Relaxed structures: P-4m2 Ga2AsP(100) [zincblende (110)] on Pnma SrSnO3(010)

3 cells of Ga2AsP(100) on 2 of SrSnO3(010), with [001] along [001]; the film is strained by +2.8% and −2.5% in the plane and −0.5% along its normal. The learned potential PET-MAD placed the film on the substrate, for up to three pairs of terminations. DFT then relaxed up to 6 Å on each side of the interface, with the rest of the substrate held and the rest of the film rigid, and the same atoms of each slab alone.

The interface (18 As, 36 Ga, 60 O, 18 P, 20 Sn and 20 Sr atoms), relaxed in r2SCAN+rVV10:
172
Lattice="5.7181 0 0 0 11.4378 0 0 0 56" pbc="T T F"
O 0.296 0.087 6.9
O 2.564 2.946 6.901
O 0.296 5.806 6.9
O 2.564 8.664 6.901
Sr 0.093 2.667 7.075
Sr 2.773 5.524 7.076
Sr 0.093 8.386 7.075
Sr 2.773 11.243 7.076
O 4.036 1.17 8.7
O 4.541 4.031 8.696
O 4.036 6.889 8.7
O 4.541 9.75 8.696
Sn 2.87 2.846 8.914
Sn 5.71 5.705 8.913
Sn 2.87 8.565 8.914
Sn 5.71 11.425 8.913
O 1.186 1.665 9.193
O 1.673 4.523 9.191
O 1.186 7.384 9.193
O 1.673 10.242 9.191
O 3.232 2.777 10.943
O 5.347 5.635 10.942
O 3.232 8.496 10.943
O 5.347 11.354 10.942
Sr 2.837 0.162 10.971
Sr 0.023 3.024 10.97
Sr 2.837 5.88 10.971
Sr 0.023 8.742 10.97
O 1.242 1.615 12.682
O 1.617 4.475 12.682
O 1.242 7.334 12.682
O 1.617 10.194 12.682
Sn 0 0 12.964
Sn 2.859 2.86 12.964
Sn 0 5.719 12.964
Sn 2.859 8.578 12.964
O 4.101 1.244 13.246
O 4.476 4.103 13.246
O 4.101 6.963 13.246
O 4.476 9.822 13.246
O 0.38 0.071 14.985
Sr 5.689 2.712 14.985
O 2.479 2.93 14.985
Sr 2.888 5.571 14.985
O 0.38 5.79 14.985
Sr 5.689 8.431 14.985
O 2.479 8.649 14.985
Sr 2.888 11.29 14.985
O 4.101 1.244 16.723
O 4.476 4.103 16.723
O 4.101 6.963 16.723
O 4.476 9.822 16.723
Sn 0 0 17.005
Sn 2.859 2.86 17.005
Sn 0 5.719 17.005
Sn 2.859 8.578 17.005
O 1.242 1.615 17.287
O 1.617 4.475 17.287
O 1.242 7.334 17.287
O 1.617 10.194 17.287
Sr 2.83 0.148 19.025
O 3.24 2.789 19.025
Sr 0.029 3.007 19.025
O 5.338 5.648 19.025
Sr 2.83 5.867 19.025
O 3.24 8.508 19.025
Sr 0.029 8.726 19.025
O 5.338 11.367 19.025
O 1.283 1.605 20.677
O 1.272 7.291 20.723
O 1.579 4.45 20.813
O 1.599 10.171 20.799
Sn 5.714 0.031 21.012
Sn 2.871 8.568 21.036
Sn 2.841 2.869 21.052
Sn 0.005 5.726 21.07
O 4.116 1.305 21.274
O 4.413 4.155 21.349
O 4.152 6.977 21.283
O 4.453 9.863 21.312
O 0.448 0.32 22.947
Sr 2.843 11.382 22.938
Sr 5.656 2.848 23.046
O 2.468 8.336 23.012
Sr 0.004 8.424 23.032
Sr 2.891 5.671 23.057
O 2.394 2.852 23.162
O 0.409 5.737 23.186
O 4.291 10 24.349
O 4.26 1.323 24.573
O 4.232 7.146 24.647
O 4.273 4.247 24.661
O 1.319 9.893 24.807
Sn 5.667 11.339 24.834
Sn 2.911 8.658 24.985
Sn 2.962 2.763 25.129
Sn 5.565 5.723 25.233
O 1.341 1.087 25.705
O 1.326 4.219 25.745
O 1.297 7.202 25.747
Ga 2.001 0.335 27.33
P 3.106 9.649 27.399
P 3.638 5.912 27.506
Ga 1.928 7.546 27.529
P 3.235 2.275 27.627
Ga 1.98 4.255 27.554
As 0.418 0.182 29.214
Ga 4.644 9.694 29.226
Ga 4.796 2.168 29.373
As 0.476 4.11 29.429
As 0.418 7.789 29.389
Ga 4.646 5.925 29.557
Ga 1.894 0.195 31.224
P 3.338 2.096 31.277
Ga 1.958 3.997 31.329
Ga 1.919 7.888 31.3
P 3.342 9.757 31.255
P 3.255 5.947 31.402
As 0.46 0.216 33.24
Ga 4.689 2.126 33.239
As 0.46 4.029 33.24
Ga 4.689 5.939 33.239
As 0.46 7.842 33.24
Ga 4.689 9.751 33.239
Ga 1.922 0.195 35.187
P 3.32 2.105 35.185
Ga 1.922 4.007 35.187
P 3.32 5.918 35.185
Ga 1.922 7.82 35.187
P 3.32 9.731 35.185
As 0.46 0.216 37.133
Ga 4.689 2.126 37.132
As 0.46 4.029 37.133
Ga 4.689 5.939 37.132
As 0.46 7.842 37.133
Ga 4.689 9.751 37.132
Ga 1.922 0.195 39.08
P 3.32 2.105 39.079
Ga 1.922 4.007 39.08
P 3.32 5.918 39.079
Ga 1.922 7.82 39.08
P 3.32 9.731 39.079
As 0.46 0.216 41.027
Ga 4.689 2.126 41.026
As 0.46 4.029 41.027
Ga 4.689 5.939 41.026
As 0.46 7.842 41.027
Ga 4.689 9.751 41.026
Ga 1.922 0.195 42.974
P 3.32 2.105 42.972
Ga 1.922 4.007 42.974
P 3.32 5.918 42.972
Ga 1.922 7.82 42.974
P 3.32 9.731 42.972
As 0.495 0.198 44.946
Ga 4.71 2.104 44.89
As 0.495 4.01 44.946
Ga 4.71 5.916 44.89
As 0.495 7.823 44.946
Ga 4.71 9.729 44.89
P 3.312 2.102 46.828
P 3.312 5.915 46.828
P 3.312 9.727 46.828
Ga 1.915 0.195 46.978
Ga 1.915 4.008 46.978
Ga 1.915 7.82 46.978
Ga 5.102 2.103 48.328
Ga 5.102 5.915 48.328
Ga 5.102 9.728 48.328
As 0.607 0.198 49.075
As 0.607 4.01 49.075
As 0.607 7.823 49.075

The strained slab of P-4m2 Ga2AsP(100) [zincblende (110)] alone (18 As, 36 Ga and 18 P atoms), relaxed in r2SCAN+rVV10:
72
Lattice="5.7181 0 0 0 11.4378 0 0 0 35.84" pbc="T T F"
P 3.432 2.126 7.012
P 3.432 5.938 7.013
P 3.432 9.751 7.013
Ga 2.26 0.219 7.567
Ga 2.26 4.032 7.567
Ga 2.26 7.844 7.567
As 0.413 0.22 9.099
Ga 4.643 2.127 9.055
As 0.413 4.032 9.099
Ga 4.643 5.94 9.055
As 0.413 7.845 9.099
Ga 4.643 9.752 9.055
P 3.3 2.124 11.046
P 3.3 5.936 11.047
P 3.3 9.749 11.047
Ga 1.897 0.217 11.057
Ga 1.897 4.03 11.057
Ga 1.897 7.843 11.057
As 0.426 0.216 12.992
Ga 4.655 2.126 12.992
As 0.426 4.029 12.992
Ga 4.655 5.938 12.992
As 0.426 7.841 12.992
Ga 4.655 9.751 12.992
Ga 1.888 0.194 14.939
P 3.286 2.105 14.938
Ga 1.888 4.007 14.939
P 3.286 5.918 14.938
Ga 1.888 7.82 14.939
P 3.286 9.73 14.938
As 0.426 0.216 16.886
Ga 4.655 2.126 16.885
As 0.426 4.029 16.886
Ga 4.655 5.938 16.885
As 0.426 7.841 16.886
Ga 4.655 9.751 16.885
Ga 1.888 0.194 18.832
P 3.286 2.105 18.831
Ga 1.888 4.007 18.832
P 3.286 5.918 18.831
Ga 1.888 7.82 18.832
P 3.286 9.73 18.831
As 0.426 0.216 20.779
Ga 4.655 2.126 20.778
As 0.426 4.029 20.779
Ga 4.655 5.938 20.778
As 0.426 7.841 20.779
Ga 4.655 9.751 20.778
Ga 1.888 0.194 22.726
P 3.286 2.105 22.724
Ga 1.888 4.007 22.726
P 3.286 5.918 22.724
Ga 1.888 7.82 22.726
P 3.286 9.73 22.724
Ga 4.676 2.103 24.642
Ga 4.676 5.916 24.642
Ga 4.676 9.729 24.642
As 0.461 0.198 24.698
As 0.461 4.01 24.698
As 0.461 7.823 24.698
P 3.278 2.102 26.58
P 3.278 5.915 26.58
P 3.278 9.727 26.58
Ga 1.881 0.195 26.73
Ga 1.881 4.008 26.73
Ga 1.881 7.82 26.73
Ga 5.068 2.103 28.081
Ga 5.068 5.915 28.081
Ga 5.068 9.728 28.081
As 0.574 0.198 28.828
As 0.574 4.01 28.828
As 0.574 7.823 28.828

The interface (18 As, 36 Ga, 60 O, 18 P, 20 Sn and 20 Sr atoms), relaxed in r2SCAN+rVV10:
172
Lattice="5.7181 0 0 0 11.4378 0 0 0 56" pbc="T T F"
O 0.296 0.087 6.935
O 2.564 2.946 6.936
O 0.296 5.806 6.935
O 2.564 8.664 6.936
Sr 0.093 2.667 7.11
Sr 2.773 5.524 7.111
Sr 0.093 8.386 7.11
Sr 2.773 11.243 7.111
O 4.036 1.17 8.735
O 4.541 4.031 8.731
O 4.036 6.889 8.735
O 4.541 9.75 8.731
Sn 2.87 2.846 8.949
Sn 5.71 5.705 8.947
Sn 2.87 8.565 8.949
Sn 5.71 11.425 8.947
O 1.186 1.665 9.228
O 1.673 4.523 9.226
O 1.186 7.384 9.228
O 1.673 10.242 9.226
Sr 2.837 0.162 11.006
O 3.232 2.777 10.978
Sr 0.023 3.024 11.005
O 5.347 5.635 10.977
Sr 2.837 5.88 11.006
O 3.232 8.496 10.978
Sr 0.023 8.742 11.005
O 5.347 11.354 10.977
O 1.242 1.615 12.717
O 1.617 4.475 12.717
O 1.242 7.334 12.717
O 1.617 10.194 12.717
Sn 0 0 12.999
Sn 2.859 2.86 12.999
Sn 0 5.719 12.999
Sn 2.859 8.578 12.999
O 4.101 1.244 13.281
O 4.476 4.103 13.281
O 4.101 6.963 13.281
O 4.476 9.822 13.281
O 0.38 0.071 15.02
Sr 5.689 2.712 15.02
O 2.479 2.93 15.02
Sr 2.888 5.571 15.02
O 0.38 5.79 15.02
Sr 5.689 8.431 15.02
O 2.479 8.649 15.02
Sr 2.888 11.29 15.02
O 4.101 1.244 16.758
O 4.476 4.103 16.758
O 4.101 6.963 16.758
O 4.476 9.822 16.758
Sn 0 0 17.04
Sn 2.859 2.86 17.04
Sn 0 5.719 17.04
Sn 2.859 8.578 17.04
O 1.242 1.615 17.322
O 1.617 4.475 17.322
O 1.242 7.334 17.322
O 1.617 10.194 17.322
Sr 2.83 0.148 19.06
O 3.24 2.789 19.06
Sr 0.029 3.007 19.06
O 5.338 5.648 19.06
Sr 2.83 5.867 19.06
O 3.24 8.508 19.06
Sr 0.029 8.726 19.06
O 5.338 11.367 19.06
O 1.281 1.563 20.733
O 1.279 7.325 20.731
O 1.585 4.446 20.841
O 1.583 10.167 20.838
Sn 0.015 0.006 21.102
Sn 2.867 2.844 21.065
Sn 5.707 5.75 21.057
Sn 2.842 8.591 21.088
O 4.168 1.264 21.306
O 4.44 4.148 21.337
O 4.109 7.025 21.309
O 4.419 9.874 21.382
O 2.455 2.572 23.029
Sr 5.716 2.707 23.043
Sr 2.819 5.644 22.963
O 0.429 6.045 23.008
Sr 5.657 8.544 23.067
Sr 2.914 11.39 23.066
O 0.441 0.041 23.222
O 2.379 8.618 23.21
O 4.271 4.245 24.344
O 4.194 7.018 24.565
O 4.238 1.422 24.664
O 4.322 9.981 24.66
O 1.336 4.19 24.792
Sn 5.609 5.583 24.895
Sn 2.883 2.911 24.999
Sn 3.016 8.54 25.158
Sn 5.597 0.025 25.268
O 1.305 1.518 25.849
O 1.329 9.967 25.846
O 1.06 6.735 26.004
As 3.224 3.97 27.448
As 3.728 0.193 27.538
Ga 1.893 6.019 27.51
Ga 1.954 1.865 27.639
As 3.276 7.958 27.701
Ga 1.963 9.971 27.666
Ga 4.822 3.967 29.333
P 0.485 5.896 29.413
Ga 4.972 7.884 29.437
P 0.51 2.067 29.491
P 0.551 9.822 29.537
Ga 4.828 0.206 29.618
Ga 1.895 2.158 31.411
As 3.418 4.026 31.358
Ga 1.886 5.911 31.363
As 3.417 7.815 31.359
Ga 1.935 9.715 31.438
As 3.339 0.226 31.484
Ga 4.855 0.215 33.347
P 0.535 2.117 33.346
Ga 4.855 4.028 33.347
P 0.535 5.93 33.346
Ga 4.855 7.84 33.347
P 0.535 9.742 33.346
As 3.393 0.193 35.294
Ga 1.904 2.096 35.293
As 3.393 4.006 35.294
Ga 1.904 5.909 35.293
As 3.393 7.819 35.294
Ga 1.904 9.722 35.293
Ga 4.855 0.215 37.24
P 0.535 2.117 37.239
Ga 4.855 4.028 37.24
P 0.535 5.93 37.239
Ga 4.855 7.84 37.24
P 0.535 9.742 37.239
As 3.393 0.193 39.187
Ga 1.904 2.096 39.186
As 3.393 4.006 39.187
Ga 1.904 5.909 39.186
As 3.393 7.819 39.187
Ga 1.904 9.722 39.186
Ga 4.855 0.215 41.134
P 0.535 2.117 41.132
Ga 4.855 4.028 41.134
P 0.535 5.93 41.132
Ga 4.855 7.84 41.134
P 0.535 9.742 41.132
As 3.393 0.193 43.08
Ga 1.904 2.096 43.079
As 3.393 4.006 43.08
Ga 1.904 5.909 43.079
As 3.393 7.819 43.08
Ga 1.904 9.722 43.079
Ga 4.863 0.201 45.016
P 0.551 2.106 45.025
Ga 4.863 4.013 45.016
P 0.551 5.919 45.025
Ga 4.863 7.826 45.016
P 0.551 9.731 45.025
As 3.379 0.201 46.973
Ga 1.893 2.108 47.017
As 3.379 4.014 46.973
Ga 1.893 5.921 47.017
As 3.379 7.826 46.973
Ga 1.893 9.733 47.017
Ga 5.228 0.2 48.504
Ga 5.228 4.013 48.504
Ga 5.228 7.825 48.504
P 0.682 2.107 49.058
P 0.682 5.919 49.058
P 0.682 9.732 49.058

The strained slab of P-4m2 Ga2AsP(100) [zincblende (110)] alone (18 As, 36 Ga and 18 P atoms), relaxed in r2SCAN+rVV10:
72
Lattice="5.7181 0 0 0 11.4378 0 0 0 35.84" pbc="T T F"
As 3.512 0.202 7.014
As 3.512 4.015 7.013
As 3.514 7.828 7.013
Ga 2.288 2.11 7.758
Ga 2.289 5.923 7.758
Ga 2.287 9.734 7.758
Ga 4.816 0.205 9.112
Ga 4.816 4.019 9.112
Ga 4.816 7.83 9.112
P 0.496 2.112 9.256
P 0.497 5.924 9.256
P 0.494 9.736 9.255
As 3.392 0.202 11.141
As 3.391 4.014 11.141
As 3.391 7.828 11.141
Ga 1.887 2.108 11.196
Ga 1.888 5.922 11.196
Ga 1.887 9.734 11.195
Ga 4.819 0.206 13.116
P 0.499 2.107 13.114
Ga 4.819 4.018 13.116
P 0.499 5.92 13.114
Ga 4.819 7.831 13.116
P 0.499 9.733 13.114
As 3.357 0.184 15.062
Ga 1.868 2.087 15.061
As 3.357 3.996 15.062
Ga 1.868 5.899 15.061
As 3.357 7.809 15.062
Ga 1.868 9.712 15.061
Ga 4.819 0.206 17.009
P 0.499 2.107 17.007
Ga 4.819 4.018 17.009
P 0.499 5.92 17.007
Ga 4.819 7.831 17.009
P 0.499 9.733 17.007
As 3.357 0.184 18.955
Ga 1.868 2.087 18.954
As 3.357 3.996 18.955
Ga 1.868 5.899 18.954
As 3.357 7.809 18.955
Ga 1.868 9.712 18.954
Ga 4.819 0.206 20.902
P 0.499 2.107 20.901
Ga 4.819 4.018 20.902
P 0.499 5.92 20.901
Ga 4.819 7.831 20.902
P 0.499 9.733 20.901
As 3.357 0.184 22.849
Ga 1.868 2.087 22.848
As 3.357 3.996 22.849
Ga 1.868 5.899 22.848
As 3.357 7.809 22.849
Ga 1.868 9.712 22.848
Ga 4.827 0.191 24.784
P 0.515 2.096 24.794
Ga 4.827 4.004 24.784
P 0.515 5.909 24.794
Ga 4.827 7.816 24.784
P 0.515 9.722 24.794
As 3.343 0.191 26.742
As 3.343 4.004 26.742
As 3.343 7.817 26.742
Ga 1.857 2.098 26.786
Ga 1.857 5.911 26.786
Ga 1.857 9.724 26.786
Ga 5.192 0.191 28.273
Ga 5.192 4.003 28.273
Ga 5.192 7.816 28.273
P 0.646 2.097 28.827
P 0.646 5.91 28.827
P 0.646 9.722 28.827

The interface (18 As, 36 Ga, 60 O, 18 P, 20 Sn and 20 Sr atoms), relaxed in r2SCAN+rVV10:
172
Lattice="5.7181 0 0 0 11.4378 0 0 0 56" pbc="T T F"
O 1.209 1.628 6.668
O 1.644 4.476 6.682
O 1.209 7.347 6.668
O 1.644 10.195 6.682
Sn 2.815 2.835 6.926
Sn 0.05 5.699 6.934
Sn 2.815 8.554 6.926
Sn 0.05 11.418 6.934
O 4.165 1.298 7.125
O 4.42 4.159 7.125
O 4.165 7.017 7.125
O 4.42 9.878 7.125
O 0.364 0.062 8.926
Sr 5.684 2.725 8.853
O 2.497 2.914 8.923
Sr 2.896 5.584 8.85
O 0.364 5.781 8.926
Sr 5.684 8.444 8.853
O 2.497 8.633 8.923
Sr 2.896 11.303 8.85
O 4.093 1.234 10.644
O 4.482 4.096 10.641
O 4.093 6.953 10.644
O 4.482 9.814 10.641
Sn 5.717 -0.001 10.937
Sn 2.861 2.86 10.938
Sn 5.717 5.718 10.937
Sn 2.861 8.579 10.938
O 1.242 1.615 11.213
O 1.617 4.475 11.213
O 1.242 7.334 11.213
O 1.617 10.194 11.213
Sr 2.83 0.148 12.951
O 3.24 2.789 12.951
Sr 0.029 3.007 12.951
O 5.338 5.648 12.951
Sr 2.83 5.867 12.951
O 3.24 8.508 12.951
Sr 0.029 8.726 12.951
O 5.338 11.367 12.951
O 1.242 1.615 14.689
O 1.617 4.475 14.689
O 1.242 7.334 14.689
O 1.617 10.194 14.689
Sn 0 0 14.971
Sn 2.859 2.86 14.971
Sn 0 5.719 14.971
Sn 2.859 8.578 14.971
O 4.101 1.244 15.253
O 4.476 4.103 15.253
O 4.101 6.963 15.253
O 4.476 9.822 15.253
O 0.38 0.071 16.991
Sr 5.689 2.712 16.991
O 2.479 2.93 16.991
Sr 2.888 5.571 16.991
O 0.38 5.79 16.991
Sr 5.689 8.431 16.991
O 2.479 8.649 16.991
Sr 2.888 11.29 16.991
O 4.101 1.244 18.73
O 4.476 4.103 18.73
O 4.101 6.963 18.73
O 4.476 9.822 18.73
Sn 0 0 19.012
Sn 2.859 2.86 19.012
Sn 0 5.719 19.012
Sn 2.859 8.578 19.012
O 1.242 1.615 19.294
O 1.617 4.475 19.294
O 1.242 7.334 19.294
O 1.617 10.194 19.294
Sr 2.846 0.143 21.001
Sr 0.03 2.984 21.024
O 5.336 5.524 21.037
Sr 2.827 5.876 21.002
O 3.261 8.536 20.987
Sr 0.021 8.757 21.005
O 5.35 0.029 21.052
O 3.229 2.758 21.054
O 1.231 7.321 22.608
O 1.63 10.211 22.686
O 1.668 4.481 22.831
O 1.201 1.699 22.901
Sn 2.837 8.552 22.987
Sn 2.859 2.863 23.083
Sn 5.704 5.713 23.061
Sn 0.003 11.425 23.081
O 4.055 6.918 23.156
O 4.47 9.804 23.245
O 4.038 1.24 23.44
O 4.468 4.046 23.46
Sr 2.757 5.718 24.866
Sr 0.041 8.444 24.949
Sr 2.818 11.1 24.915
O 0.351 5.984 24.995
O 2.514 8.563 24.979
O 0.388 11.402 25.038
Sr 5.684 2.562 25.086
O 2.369 3.047 25.467
Ga 2.761 3.059 27.308
P 4.062 1.115 27.578
P 4.094 4.994 27.575
P 4.094 8.798 27.68
Ga 2.918 6.876 28.158
Ga 2.911 10.688 28.24
As 1.155 3.062 29.358
Ga 5.302 1.243 29.573
Ga 5.305 4.887 29.575
As 1.053 6.838 29.637
Ga 5.344 8.777 29.675
As 1.04 10.725 29.679
P 3.962 1.183 31.546
Ga 2.509 3.059 31.452
P 3.963 4.936 31.545
Ga 2.577 6.845 31.566
P 3.947 8.773 31.586
Ga 2.588 10.707 31.584
Ga 5.323 1.144 33.49
As 1.095 3.054 33.491
Ga 5.323 4.957 33.49
As 1.095 6.866 33.491
Ga 5.323 8.769 33.49
As 1.095 10.679 33.491
P 3.955 1.165 35.436
Ga 2.557 3.075 35.437
P 3.955 4.977 35.436
Ga 2.557 6.888 35.437
P 3.955 8.79 35.436
Ga 2.557 10.701 35.437
Ga 5.323 1.144 37.383
As 1.095 3.054 37.384
Ga 5.323 4.957 37.383
As 1.095 6.866 37.384
Ga 5.323 8.769 37.383
As 1.095 10.679 37.384
P 3.955 1.165 39.329
Ga 2.557 3.075 39.331
P 3.955 4.977 39.329
Ga 2.557 6.888 39.331
P 3.955 8.79 39.329
Ga 2.557 10.701 39.331
Ga 5.323 1.144 41.276
As 1.095 3.054 41.277
Ga 5.323 4.957 41.276
As 1.095 6.866 41.277
Ga 5.323 8.769 41.276
As 1.095 10.679 41.277
P 3.955 1.165 43.222
Ga 2.557 3.075 43.224
P 3.955 4.977 43.222
Ga 2.557 6.888 43.224
P 3.955 8.79 43.222
Ga 2.557 10.701 43.224
Ga 5.344 1.166 45.141
Ga 5.344 4.979 45.141
Ga 5.344 8.792 45.141
As 1.129 3.072 45.196
As 1.129 6.885 45.196
As 1.129 10.697 45.196
P 3.946 1.168 47.079
P 3.946 4.981 47.079
P 3.946 8.793 47.079
Ga 2.549 3.075 47.228
Ga 2.549 6.887 47.228
Ga 2.549 10.7 47.228
Ga 0.018 1.167 48.579
Ga 0.018 4.98 48.579
Ga 0.018 8.793 48.579
As 1.242 3.072 49.326
As 1.242 6.885 49.326
As 1.242 10.698 49.326
